Relaxed structures from a DFT study of the reaction O-H* + NbF5 → O-NbF4* + HF (first ligand exchange) on α-cristobalite SiO2(101) with 4.9 single silanols per nm²

They can include metastable forms, forms that only their symmetry keeps from distorting, and reference structures, such as a clean host or a free molecule. Many lattices were held, and may come from another functional. Learned potentials proposed many of the starting structures, and made any amorphous part.

A slab (4 F, 15 H, 1 Nb, 64 O and 32 Si atoms), relaxed in r2SCAN+rVV10 with the first 40 atoms held:
116
Lattice="12.8567 0 0 -2.0524 12.6918 0 0 0 25" pbc="T T F"
H 7.08 2.814 6
H 3.353 5.987 6
H -0.375 9.16 6
H 8.755 12.333 6
H 1.73 0.184 6.474
H 10.859 3.357 6.474
H 7.132 6.53 6.474
H 3.405 9.703 6.474
O 5.86 1.102 7.332
O 2.133 4.275 7.332
O 11.262 7.448 7.332
O 7.535 10.621 7.332
Si 6.589 2.542 7.355
Si 2.862 5.715 7.355
Si -0.866 8.888 7.355
Si 8.264 12.061 7.355
Si 2.254 0.295 7.843
O 9.267 0.518 7.774
Si 11.383 3.467 7.843
O 5.539 3.691 7.774
Si 7.656 6.64 7.843
O 1.812 6.864 7.774
Si 3.929 9.813 7.843
O 10.941 10.037 7.774
O 0 2.816 7.898
O 9.129 5.989 7.898
O 5.402 9.162 7.898
O 1.675 12.335 7.898
Si 5.232 0.017 8.345
O 2.383 1.84 8.29
Si 1.505 3.19 8.345
O 11.512 5.013 8.29
Si 10.634 6.363 8.345
O 7.785 8.186 8.29
Si 6.907 9.536 8.345
O 4.058 11.358 8.29
O 7.806 2.577 8.414
O 4.078 5.75 8.414
O 0.351 8.923 8.414
O 9.481 12.096 8.414
Si 9.105 1.718 8.859
O 10.408 2.673 8.867
Si 5.379 4.895 8.853
O 6.682 5.849 8.864
Si 1.652 8.063 8.852
O 2.951 9.024 8.865
Si 10.781 11.238 8.855
O -0.774 12.194 8.865
O 5.219 0.662 9.826
O 1.514 3.834 9.821
O 10.652 7.006 9.823
O 6.942 10.199 9.812
O 1.469 7.462 10.34
O 8.907 1.151 10.365
O 5.191 4.339 10.358
O 10.598 10.66 10.354
O 0.036 2.189 11.244
O 9.203 5.337 11.241
O 5.443 8.532 11.173
Si 6.246 9.936 11.235
Si 4.538 0.469 11.273
Si 0.822 3.608 11.256
Si 9.973 6.765 11.262
O 1.665 11.763 11.283
O 3.57 1.708 11.62
O -0.194 4.826 11.57
O 8.945 7.971 11.58
O 5.217 11.142 11.559
Si 9.367 1.353 11.91
Si 5.654 4.58 11.894
Si 1.926 7.709 11.876
Si 11.043 10.88 11.899
O 10.841 0.761 12.168
O 7.117 3.958 12.16
O 3.404 7.128 12.157
O 2.031 9.29 12.179
O -0.346 10.273 12.188
O 9.46 2.915 12.302
O 5.789 6.149 12.257
O -1.7 12.45 12.257
O 5.728 0.454 12.375
Si 12.393 1.144 12.389
O 1.973 3.653 12.389
Si 8.668 4.319 12.395
O 11.129 6.809 12.394
Si 4.952 7.523 12.354
O 7.388 9.955 12.379
Si 1.207 10.659 12.381
Si -0.406 5.938 12.735
Si 8.712 9.088 12.735
Si 4.976 12.262 12.694
O 8.315 0.531 12.846
Si 3.314 2.832 12.771
O 4.582 3.833 12.843
O 0.868 6.933 12.823
O 9.975 10.094 12.828
O -0.217 1.827 13.846
O 8.909 5.028 13.842
O 5.228 8.282 13.773
O 1.572 11.253 13.848
O -0.758 5.207 14.146
H 6.121 8.183 14.138
O 8.353 8.356 14.143
H 4.934 10.508 14.12
O 4.58 11.418 14.081
H 0.687 1.778 14.191
O 2.957 2.165 14.2
H 9.813 4.977 14.187
H -0.346 4.355 14.332
H 8.712 7.473 14.296
H 3.647 1.651 14.65
F 4.902 0.546 15.188
F 3.048 9.541 15.239
Nb 2.653 11.355 15.435
F 1.242 11.341 16.611
F 3.973 11.438 16.761

A slab (4 F, 15 H, 1 Nb, 64 O and 32 Si atoms), relaxed in r2SCAN+rVV10 with the first 40 atoms held:
116
Lattice="12.8567 0 0 -2.0524 12.6918 0 0 0 25" pbc="T T F"
H 7.08 2.814 6
H 3.353 5.987 6
H -0.375 9.16 6
H 8.755 12.333 6
H 1.73 0.184 6.474
H 10.859 3.357 6.474
H 7.132 6.53 6.474
H 3.405 9.703 6.474
O 5.86 1.102 7.332
O 2.133 4.275 7.332
O 11.262 7.448 7.332
O 7.535 10.621 7.332
Si 6.589 2.542 7.355
Si 2.862 5.715 7.355
Si -0.866 8.888 7.355
Si 8.264 12.061 7.355
Si 2.254 0.294 7.843
O 9.266 0.518 7.774
Si 11.383 3.467 7.843
O 5.539 3.691 7.774
Si 7.656 6.64 7.843
O 1.812 6.864 7.774
Si 3.929 9.813 7.843
O 10.942 10.037 7.774
O 0 2.816 7.898
O 9.129 5.989 7.898
O 5.402 9.162 7.898
O 1.675 12.335 7.898
Si 5.232 0.017 8.345
O 2.383 1.84 8.29
Si 1.505 3.19 8.345
O 11.512 5.013 8.29
Si 10.634 6.363 8.345
O 7.785 8.186 8.29
Si 6.907 9.536 8.345
O 4.058 11.358 8.29
O 7.806 2.577 8.414
O 4.078 5.75 8.414
O 0.351 8.923 8.414
O 9.48 12.096 8.414
Si 9.105 1.717 8.858
O 10.407 2.673 8.867
Si 5.379 4.894 8.853
O 6.681 5.85 8.865
Si 1.653 8.064 8.851
O 2.952 9.025 8.866
Si 10.782 11.238 8.853
O -0.775 12.196 8.866
O 5.225 0.669 9.823
O 1.507 3.834 9.823
O 10.644 7.003 9.826
O 6.942 10.205 9.81
O 1.479 7.466 10.34
O 10.607 10.645 10.346
O 8.909 1.137 10.358
O 5.193 4.33 10.355
O 5.458 8.54 11.18
Si 6.251 9.948 11.236
Si 4.544 0.483 11.271
O 0.024 2.222 11.275
Si 0.825 3.631 11.268
O 9.201 5.357 11.276
Si 9.975 6.781 11.274
O 1.669 11.78 11.281
O 3.576 1.722 11.617
O -0.172 4.864 11.585
O 8.957 7.996 11.596
O 5.217 11.15 11.561
Si 9.38 1.346 11.898
Si 5.668 4.573 11.887
Si 1.951 7.727 11.87
Si 11.064 10.888 11.883
O 7.127 3.941 12.148
O 10.851 0.741 12.156
O 5.809 6.144 12.235
O 3.423 7.133 12.155
O 2.063 9.31 12.159
O -0.329 10.272 12.18
O -1.669 12.463 12.206
O 9.482 2.91 12.27
O 5.733 0.465 12.375
Si 12.398 1.138 12.39
O 1.985 3.67 12.393
Si 8.676 4.304 12.402
O 11.137 6.833 12.4
Si 4.974 7.518 12.354
O 7.396 9.979 12.377
Si 1.222 10.667 12.373
Si -0.387 5.981 12.743
Si 8.725 9.126 12.738
Si 4.982 12.276 12.692
O 8.323 0.539 12.843
Si 3.323 2.843 12.771
O 4.595 3.839 12.846
O 0.887 6.975 12.828
O 9.993 10.125 12.827
O 5.255 8.254 13.781
O 1.585 11.255 13.844
O -0.225 1.757 13.873
O 8.903 4.957 13.873
H 6.148 8.149 14.143
O 4.589 11.442 14.087
H 0.683 1.734 14.209
O 2.968 2.173 14.199
H 9.799 4.892 14.23
O -0.733 5.281 14.17
O 8.355 8.432 14.162
H 4.976 10.549 14.153
H 8.86 7.663 14.447
H -0.169 4.569 14.486
H 3.66 1.659 14.647
F 4.899 0.55 15.194
F 3.071 9.545 15.237
Nb 2.664 11.357 15.433
F 1.252 11.33 16.61
F 3.981 11.443 16.762

A slab (4 F, 15 H, 1 Nb, 64 O and 32 Si atoms), relaxed in r2SCAN+rVV10 with the first 40 atoms held:
116
Lattice="12.8567 0 0 -2.0524 12.6918 0 0 0 25" pbc="T T F"
H 7.08 2.814 6
H 3.353 5.987 6
H -0.375 9.16 6
H 8.755 12.333 6
H 1.73 0.184 6.474
H 10.859 3.357 6.474
H 7.132 6.53 6.474
H 3.405 9.703 6.474
O 5.86 1.102 7.332
O 2.133 4.275 7.332
O 11.262 7.448 7.332
O 7.535 10.621 7.332
Si 6.589 2.542 7.355
Si 2.862 5.715 7.355
Si -0.866 8.888 7.355
Si 8.264 12.061 7.355
Si 2.254 0.294 7.843
O 9.266 0.518 7.774
Si 11.383 3.467 7.843
O 5.539 3.691 7.774
Si 7.656 6.64 7.843
O 1.812 6.864 7.774
Si 3.929 9.813 7.843
O 10.942 10.037 7.774
O 0 2.816 7.898
O 9.129 5.989 7.898
O 5.402 9.162 7.898
O 1.675 12.335 7.898
Si 5.232 0.017 8.345
O 2.383 1.84 8.29
Si 1.505 3.19 8.345
O 11.512 5.013 8.29
Si 10.634 6.363 8.345
O 7.785 8.186 8.29
Si 6.907 9.536 8.345
O 4.058 11.358 8.29
O 7.806 2.577 8.414
O 4.078 5.75 8.414
O 0.351 8.923 8.414
O 9.48 12.096 8.414
Si 10.775 11.238 8.846
Si 9.105 1.719 8.853
O 10.41 2.672 8.866
Si 5.382 4.894 8.851
O 6.682 5.851 8.864
Si 1.651 8.065 8.852
O 2.951 9.024 8.868
O -0.773 12.187 8.871
O 5.237 0.634 9.84
O 1.53 3.799 9.84
O 10.677 7.014 9.819
O 6.937 10.19 9.817
O 8.9 1.146 10.347
O 10.53 10.65 10.33
O 5.211 4.326 10.352
O 1.466 7.489 10.353
O 9.288 5.286 11.21
O 5.482 8.511 11.201
Si 4.62 0.43 11.316
O 0.11 2.145 11.321
Si 0.902 3.559 11.304
Si 10.023 6.727 11.26
Si 6.272 9.925 11.259
O 1.737 11.719 11.327
O -0.119 4.77 11.632
O 8.968 7.899 11.607
O 5.255 11.12 11.621
O 3.623 1.648 11.666
Si 9.418 1.322 11.873
Si 5.724 4.552 11.875
Si 1.962 7.68 11.883
Si 11.038 10.807 11.853
O 10.888 0.675 12.042
O -0.34 10.161 11.991
O 7.194 3.927 12.1
O 3.438 7.081 12.111
O 5.846 6.121 12.244
O 9.563 2.881 12.276
O 2.064 9.254 12.267
Si 1.173 10.587 12.317
O -1.659 12.357 12.283
O 5.798 0.409 12.414
Si 12.42 1.053 12.385
O 2.068 3.599 12.421
Si 8.744 4.27 12.361
O 11.186 6.77 12.385
Si 4.982 7.479 12.353
O 7.441 9.913 12.377
Si 8.739 9.027 12.749
O 8.383 0.551 12.838
Si 3.423 2.791 12.809
O 4.679 3.8 12.839
Si -0.355 5.909 12.76
O 0.919 6.903 12.844
O 10.026 10.011 12.83
Si 5.064 12.235 12.789
O 8.962 4.983 13.812
O 5.174 8.189 13.807
O 1.252 11.195 13.848
O -0.22 1.697 13.864
H 9.86 4.928 14.171
O -0.721 5.223 14.191
H 6.07 8.166 14.176
O 8.385 8.315 14.167
O 4.843 11.536 14.228
O 3.311 2.16 14.289
H 8.712 7.418 14.307
H 4.859 10.573 14.279
H -0.23 4.437 14.453
H 0.064 1.089 14.559
H 2.485 1.747 14.565
F 1.673 0.124 15.358
Nb 1.039 11.526 15.649
F 2.319 10.302 16.227
F 4.038 0.194 16.451
F -0.252 10.509 16.49
